Relaxed surfaces of Sc4SeS4 (I4/m)

Miller indices refer to the conventional cell with roughly a = 8.4 Å, c = 5.2 Å. A slab's termination, or an adsorbate's site, needn't be the most stable one. Unless it was free, the lattice is the bulk crystal's, which may come from another functional.

A (310) slab (16 S, 16 Sc and 4 Se atoms), relaxed in r2SCAN:
36
Lattice="5.1756 0 0 2.5878 13.1647 0 0 0 22.9146" pbc="T T F"
S 0 0.002 7.161
Se 5.176 5.246 7.4
S 2.588 8.082 7.434
S 2.588 2.499 7.496
S 5.176 10.529 7.45
Sc 5.176 7.84 7.623
Sc 5.176 2.623 7.698
Sc 2.588 10.626 7.749
Sc 5.176 13.146 7.675
Sc 2.588 2.677 10.114
Sc 5.176 5.294 10.085
Sc 2.588 7.861 10.06
S 5.176 7.891 10.118
S 5.176 2.67 10.186
S 2.588 5.26 10.166
S 2.588 10.505 10.184
Sc 5.176 10.488 10.167
Se 5.176 13.161 10.194
S 2.588 2.639 12.748
S 5.176 5.229 12.729
Se 2.588 7.903 12.721
Sc 2.588 10.576 12.748
S 5.176 10.558 12.73
S 5.176 0.007 12.797
Sc 5.176 2.605 12.829
Sc 2.588 5.222 12.8
Sc 2.588 0.037 12.854
Sc 5.176 5.276 15.216
Sc 2.588 7.917 15.24
Sc 5.176 10.437 15.166
Sc 5.176 0.058 15.292
S 2.588 5.4 15.419
Se 5.176 2.653 15.514
S 2.588 10.535 15.465
S 5.176 12.982 15.481
S 5.176 7.897 15.754

A (001) slab (16 S, 16 Sc and 4 Se atoms), relaxed in r2SCAN:
36
Lattice="8.3261 0 0 0 8.3261 0 0 0 22.6635" pbc="T T F"
Se 4.163 4.163 6.969
S 5.706 0.863 7.377
S 0.863 2.62 7.377
S 7.463 5.706 7.377
S 2.62 7.463 7.377
Sc 3.256 1.626 7.617
Sc 6.7 3.256 7.617
Sc 1.626 5.071 7.617
Sc 5.071 6.7 7.617
Se 0 0 9.961
Sc 5.814 0.873 10.024
Sc 0.873 2.512 10.024
Sc 7.453 5.814 10.024
Sc 2.512 7.453 10.024
S 3.32 1.644 10.062
S 6.682 3.32 10.062
S 1.644 5.006 10.062
S 5.006 6.682 10.062
S 5.807 0.843 12.601
Sc 3.29 1.651 12.639
S 0.843 2.519 12.601
Sc 6.675 3.29 12.639
Sc 1.651 5.036 12.639
S 7.483 5.807 12.601
Sc 5.036 6.675 12.639
S 2.519 7.483 12.601
Se 4.163 4.163 12.702
Sc 5.789 0.907 15.046
Sc 0.907 2.537 15.046
Sc 7.419 5.789 15.046
Sc 2.537 7.419 15.046
S 3.3 1.543 15.286
S 6.783 3.3 15.286
S 1.543 5.026 15.286
S 5.026 6.783 15.286
Se 0 0 15.694

A (100) slab (12 S, 12 Sc and 3 Se atoms), relaxed in r2SCAN:
27
Lattice="5.1756 0 0 0 8.3261 0 0 0 26.5305" pbc="T T F"
S 2.588 4.933 7.415
Sc 0 4.913 7.77
S 0 2.536 8.258
Sc 2.588 2.531 8.454
Se 2.588 0.019 9.015
Sc 2.588 5.88 9.934
S 0 5.802 10.007
Sc 0 3.278 10.816
S 2.588 3.348 10.793
S 0 0.833 11.643
Sc 2.588 0.849 11.57
Sc 0 6.681 12.406
S 2.588 6.719 12.419
Se 0 4.163 13.265
Sc 0 1.645 14.124
S 2.588 1.607 14.111
S 0 7.493 14.888
Sc 2.588 7.477 14.961
Sc 0 5.048 15.715
S 2.588 4.978 15.737
S 0 2.524 16.524
Sc 2.588 2.446 16.596
Se 2.588 8.307 17.516
Sc 2.588 5.795 18.077
S 0 5.79 18.272
Sc 0 3.413 18.76
S 2.588 3.393 19.115

A (110) slab (24 S, 24 Sc and 6 Se atoms), relaxed in r2SCAN:
54
Lattice="6.4311 0 0 2.2658 9.4762 0 0 0 32.5622" pbc="T T F"
Se 5.483 2.396 7.404
S 2.222 0.892 8.642
S 6.586 5.79 8.622
Sc 1.028 3.267 8.658
Sc 5.682 8.148 8.888
Sc 4.363 1.934 9.663
S 3.214 4.283 9.776
S 7.698 9.009 9.861
Sc 2.128 6.593 10.055
S 6.482 2.857 10.928
Sc 5.379 5.212 10.928
S 4.392 7.575 10.945
Sc 1.099 0.461 10.973
S 3.228 1.422 12.1
Sc 2.16 3.779 12.173
S 7.513 6.126 12.204
Sc 6.524 8.512 12.202
Se 0.015 0.008 13.348
Se 4.343 4.735 13.328
Sc 2.219 0.974 14.465
S 1.16 3.33 14.54
Sc 6.531 5.7 14.5
S 5.499 8.077 14.551
Sc 3.296 4.274 15.731
S 2.202 6.621 15.736
Sc 7.645 9.014 15.729
S 4.278 1.88 15.754
S 1.111 0.489 16.808
Sc 6.441 2.831 16.833
S 5.453 5.224 16.826
Sc 4.359 7.571 16.831
S 2.156 3.768 18.011
S 6.496 8.516 18.023
Sc 3.171 1.395 18.098
Sc 7.556 6.146 18.062
Se 5.375 2.361 19.215
Se 3.312 7.111 19.234
Sc 1.132 3.333 20.361
S 6.574 5.72 20.359
Sc 5.496 8.066 20.389
S 2.162 0.947 20.463
Sc 4.291 1.908 21.589
S 3.263 4.27 21.617
Sc 2.277 6.634 21.634
S 7.605 8.988 21.634
Sc 5.528 5.252 22.507
S 6.389 2.836 22.701
S 4.442 7.562 22.786
Sc 1.027 0.435 22.899
Sc 1.973 3.697 23.674
S 3.167 1.477 23.92
S 7.501 6.055 23.941
Sc 6.628 8.578 23.905
Se 8.603 9.449 25.158
